Relaxed structures: In0.5625Al0.1875Ga0.25As0.4375P0.5625/In0.625Ga0.375As0.125P0.875 on InP(001)

Each layer is strained to the substrate's lattice, and an alloy is one quasirandom cell.

Bulk In0.5625Al0.1875Ga0.25As0.4375P0.5625, strained in its (001) plane (3 Al, 7 As, 4 Ga, 9 In and 9 P atoms), relaxed in r2SCAN+rVV10:
32
Lattice="8.3226 0 0 0 8.3226 0 0 0 11.3291" pbc="T T T"
Al 4.085 0.032 0.608
In 0.084 8.317 0.639
In 4.131 4.133 0.651
In 0.044 4.167 0.697
As 6.126 8.309 1.977
P 2.212 0.104 2.1
P 6.223 4.181 2.068
P 2.116 4.071 2.184
Ga 2.147 2.082 3.483
In 6.185 2.107 3.515
In 2.179 6.255 3.537
In 6.135 6.219 3.566
As 0.115 2.094 4.85
As 0.001 6.221 4.97
As 4.049 2.095 5.06
P 4.149 6.216 5.173
In 0.042 0.037 6.422
Al 4.122 8.294 6.386
In 0.039 4.116 6.509
Ga 4.12 4.173 6.48
As 6.133 0.094 7.779
P 6.117 4.07 7.818
P 2.206 4.172 7.924
As 2.193 8.302 7.9
Ga 2.18 2.115 9.182
Ga 6.126 2.109 9.176
Al 2.128 6.202 9.243
In 6.19 6.222 9.238
As 8.32 2.105 10.408
P 0.115 6.218 10.516
P 4.148 2.005 10.553
P 4.035 6.327 10.655

Bulk In0.625Ga0.375As0.125P0.875, strained in its (001) plane (2 As, 6 Ga, 10 In and 14 P atoms), relaxed in r2SCAN+rVV10:
32
Lattice="8.3226 0 0 0 8.3226 0 0 0 11.1841" pbc="T T T"
In 0.036 4.195 0.577
Ga 4.118 4.192 0.583
In 0.033 8.284 0.644
Ga 4.122 8.285 0.648
P 6.139 0.001 1.947
As 6.144 4.156 1.957
As 2.174 4.266 2.078
P 2.179 8.216 2.064
In 2.115 2.033 3.485
In 6.207 2.033 3.477
Ga 2.123 6.293 3.473
In 6.212 6.285 3.466
P 0.117 6.26 4.795
P 8.321 2.069 4.917
P 4.054 6.259 4.853
P 4.164 2.071 4.976
In 0.043 4.203 6.34
In 4.126 4.204 6.354
In 0.043 8.286 6.363
In 4.127 8.285 6.376
P 6.236 4.276 7.775
P 6.236 8.21 7.778
P 2.095 0 7.891
P 2.094 4.161 7.887
Ga 2.111 2.074 9.147
In 6.204 2.077 9.126
Ga 2.106 6.248 9.132
Ga 6.21 6.248 9.115
P 8.318 6.256 10.3
P 0.106 2.063 10.404
P 4.156 6.251 10.457
P 4.047 2.067 10.561

A superlattice of the two layers (4 Al, 15 As, 14 Ga, 30 In and 33 P atoms), relaxed in r2SCAN:
96
Lattice="8.3226 0 0 0 8.3226 0 0 0 33.7812" pbc="T T T"
Al 4.078 0.005 0.699
In 0.049 4.177 0.67
In 4.125 4.167 0.664
In 0.086 8.314 0.702
As 6.131 8.287 2.029
P 6.233 4.193 2.058
P 2.202 0.084 2.16
P 2.104 4.079 2.184
Ga 2.145 2.089 3.491
In 6.184 2.119 3.511
In 2.167 6.238 3.57
In 6.144 6.2 3.594
As 0.111 2.1 4.848
As -0.001 6.213 4.998
As 4.051 2.101 5.057
P 4.149 6.209 5.179
In 0.042 0.043 6.418
Al 4.122 8.294 6.376
In 0.039 4.107 6.514
Ga 4.121 4.172 6.477
As 6.132 0.094 7.765
P 6.117 4.069 7.803
P 2.207 4.171 7.91
As 2.195 8.301 7.887
Ga 6.125 2.112 9.149
Ga 2.18 2.119 9.155
Al 2.129 6.196 9.223
In 6.192 6.219 9.217
As 8.32 2.112 10.37
P 4.148 2.012 10.512
P 0.117 6.207 10.491
P 4.037 6.315 10.625
Al 4.087 0.037 11.869
In 0.086 8.321 11.911
In 4.133 4.123 11.956
In 0.044 4.157 12.006
As 6.122 0.002 13.222
P 2.22 0.114 13.343
P 6.222 4.168 13.378
P 2.12 4.058 13.49
Ga 2.152 2.047 14.768
In 6.182 2.078 14.811
In 2.191 6.286 14.775
In 6.123 6.252 14.809
As 0.121 2.032 16.129
As 0.005 6.283 16.164
As 4.046 2.061 16.357
P 4.144 6.263 16.408
In 0.053 4.156 17.625
Ga 4.112 4.211 17.659
In 0.035 8.319 17.748
Ga 4.125 8.275 17.745
P 6.139 0.013 19.035
As 6.156 4.145 19.007
As 2.172 4.258 19.15
P 2.182 8.229 19.152
Ga 2.119 6.293 20.537
In 6.223 6.275 20.518
In 2.122 2.04 20.568
In 6.203 2.045 20.554
P 0.117 6.26 21.853
P 4.06 6.256 21.902
P 8.32 2.071 21.979
P 4.167 2.073 22.051
In 0.045 4.204 23.39
In 4.125 4.21 23.408
In 0.042 8.286 23.414
In 4.128 8.278 23.43
P 6.239 4.276 24.813
P 6.24 8.21 24.826
P 2.091 0 24.937
P 2.092 4.161 24.928
Ga 6.215 6.243 26.147
Ga 2.108 2.078 26.189
In 6.21 2.082 26.162
Ga 2.101 6.243 26.165
P 8.317 6.241 27.333
P 0.105 2.078 27.45
P 4.158 6.247 27.47
P 4.052 2.072 27.584
In 0.029 4.202 28.826
Ga 4.124 4.199 28.782
In 0.029 8.277 28.833
Ga 4.124 8.279 28.83
P 6.135 8.311 30.12
As 6.12 4.17 30.193
P 2.18 8.205 30.227
As 2.198 4.28 30.285
In 2.128 2.02 31.627
In 6.183 2.006 31.65
Ga 2.14 6.315 31.67
In 6.184 6.315 31.688
P 0.004 2.068 33.02
P 0.122 6.265 32.96
P 4.034 6.367 33.115
P 4.144 1.963 33.157
